Relaxed structures: RbTlS

In RbTlS, one S atom in 9 was replaced by Se or Te. All runs used one cell of 27 atoms, in which the atoms and the lattice relaxed.

RbTlS (P3m1), relaxed in r2SCAN+D4:
{"group": "P3m1", "cell": {"a": 4.312, "c": 6.348}, "sites": [["Rb", "1a", 0, 0, 0.9902], ["S", "1b", "1/3", "2/3", 0.3049], ["Tl", "1c", "2/3", "1/3", 0.529]]}

Se substituting for S in RbTlS (P3m1), 1 in 9, relaxed in HSE06:
{"group": "R3m", "cell": {"a": 13.174, "c": 19.18}, "sites": [["Rb", "9b", 0.1057, 0.2114, 0.5638], ["Rb", "9b", 0.1104, 0.2208, 0.8812], ["Rb", "9b", 0.1108, 0.2216, 0.2177], ["S", "3a", 0, 0, 0.3201], ["S", "3a", 0, 0, 0.9847], ["S", "18c", 0.0043, 0.3343, 0.9872], ["Se", "3a", 0, 0, 0.6878], ["Tl", "9b", 0.2065, 0.413, 0.4022], ["Tl", "9b", 0.2189, 0.1094, 0.0591], ["Tl", "9b", 0.2196, 0.1098, 0.3949]]}

Se substituting for S in RbTlS (P3m1), 1 in 9, relaxed in PBEsol:
{"group": "R3m", "cell": {"a": 12.913, "c": 18.736}, "sites": [["Rb", "9b", 0.1032, 0.2064, 0.5654], ["Rb", "9b", 0.1097, 0.2194, 0.8769], ["Rb", "9b", 0.111, 0.222, 0.2144], ["S", "3a", 0, 0, 0.3188], ["S", "3a", 0, 0, 0.9837], ["S", "18c", 0.0053, 0.3342, 0.9866], ["Se", "3a", 0, 0, 0.6976], ["Tl", "9b", 0.2028, 0.4056, 0.4047], ["Tl", "9b", 0.2178, 0.1089, 0.3963], ["Tl", "9b", 0.2183, 0.1091, 0.0598]]}

Se substituting for S in RbTlS (P3m1), 1 in 9, relaxed in r2SCAN:
{"group": "R3m", "cell": {"a": 13.097, "c": 18.863}, "sites": [["Rb", "9b", 0.1017, 0.2035, 0.5664], ["Rb", "9b", 0.1086, 0.2172, 0.876], ["Rb", "9b", 0.1105, 0.2211, 0.2134], ["S", "3a", 0, 0, 0.3192], ["S", "3a", 0, 0, 0.9855], ["S", "18c", 0.0054, 0.3345, 0.9859], ["Se", "3a", 0, 0, 0.7018], ["Tl", "9b", 0.2014, 0.4027, 0.4052], ["Tl", "9b", 0.2186, 0.1093, 0.396], ["Tl", "9b", 0.2198, 0.1099, 0.0598]]}

Se substituting for S in RbTlS (P3m1), 1 in 9, relaxed in r2SCAN+D4:
{"group": "R3m", "cell": {"a": 13.022, "c": 18.757}, "sites": [["Rb", "9b", 0.1007, 0.2015, 0.5665], ["Rb", "9b", 0.108, 0.216, 0.8754], ["Rb", "9b", 0.1105, 0.221, 0.2122], ["S", "3a", 0, 0, 0.3186], ["S", "3a", 0, 0, 0.9867], ["S", "18c", 0.0055, 0.3346, 0.9855], ["Se", "3a", 0, 0, 0.7043], ["Tl", "9b", 0.2004, 0.4007, 0.4059], ["Tl", "9b", 0.2182, 0.1091, 0.3962], ["Tl", "9b", 0.221, 0.1105, 0.0604]]}

Te substituting for S in RbTlS (P3m1), 1 in 9, relaxed in HSE06:
{"group": "R3m", "cell": {"a": 13.264, "c": 19.137}, "sites": [["Rb", "9b", 0.1035, 0.207, 0.5686], ["Rb", "9b", 0.1077, 0.2154, 0.8793], ["Rb", "9b", 0.1109, 0.2219, 0.2138], ["S", "3a", 0, 0, 0.3156], ["S", "3a", 0, 0, 0.9888], ["S", "18c", 0.0066, 0.3356, 0.9845], ["Te", "3a", 0, 0, 0.7118], ["Tl", "9b", 0.1936, 0.3873, 0.4045], ["Tl", "9b", 0.2168, 0.1084, 0.3922], ["Tl", "9b", 0.222, 0.444, 0.7247]]}

Te substituting for S in RbTlS (P3m1), 1 in 9, relaxed in PBEsol:
{"group": "R3m", "cell": {"a": 12.986, "c": 18.784}, "sites": [["Rb", "9b", 0.1026, 0.2052, 0.5677], ["Rb", "9b", 0.1081, 0.2162, 0.877], ["Rb", "9b", 0.1107, 0.5554, 0.8784], ["S", "3a", 0, 0, 0.3152], ["S", "3a", 0, 0, 0.9874], ["S", "18c", 0.0069, 0.3352, 0.9848], ["Te", "3a", 0, 0, 0.7134], ["Tl", "9b", 0.1929, 0.3859, 0.4062], ["Tl", "9b", 0.2154, 0.1077, 0.3941], ["Tl", "9b", 0.2219, 0.111, 0.0591]]}

Te substituting for S in RbTlS (P3m1), 1 in 9, relaxed in r2SCAN:
{"group": "R3m", "cell": {"a": 13.182, "c": 18.935}, "sites": [["Rb", "9b", 0.102, 0.2041, 0.5675], ["Rb", "9b", 0.1071, 0.2142, 0.8773], ["Rb", "9b", 0.1106, 0.2212, 0.2113], ["S", "3a", 0, 0, 0.3164], ["S", "3a", 0, 0, 0.9903], ["S", "18c", 0.0068, 0.3356, 0.9842], ["Te", "3a", 0, 0, 0.7139], ["Tl", "9b", 0.1927, 0.3855, 0.406], ["Tl", "9b", 0.2171, 0.1086, 0.3938], ["Tl", "9b", 0.2213, 0.4426, 0.7262]]}

Te substituting for S in RbTlS (P3m1), 1 in 9, relaxed in r2SCAN+D4:
{"group": "R3m", "cell": {"a": 13.104, "c": 18.837}, "sites": [["Rb", "9b", 0.1013, 0.2027, 0.5669], ["Rb", "9b", 0.1068, 0.2137, 0.8771], ["Rb", "9b", 0.1106, 0.2212, 0.2103], ["S", "3a", 0, 0, 0.3162], ["S", "3a", 0, 0, 0.9913], ["S", "18c", 0.0066, 0.3356, 0.984], ["Te", "3a", 0, 0, 0.7145], ["Tl", "9b", 0.1925, 0.385, 0.4066], ["Tl", "9b", 0.217, 0.1085, 0.3942], ["Tl", "9b", 0.2207, 0.4414, 0.7268]]}
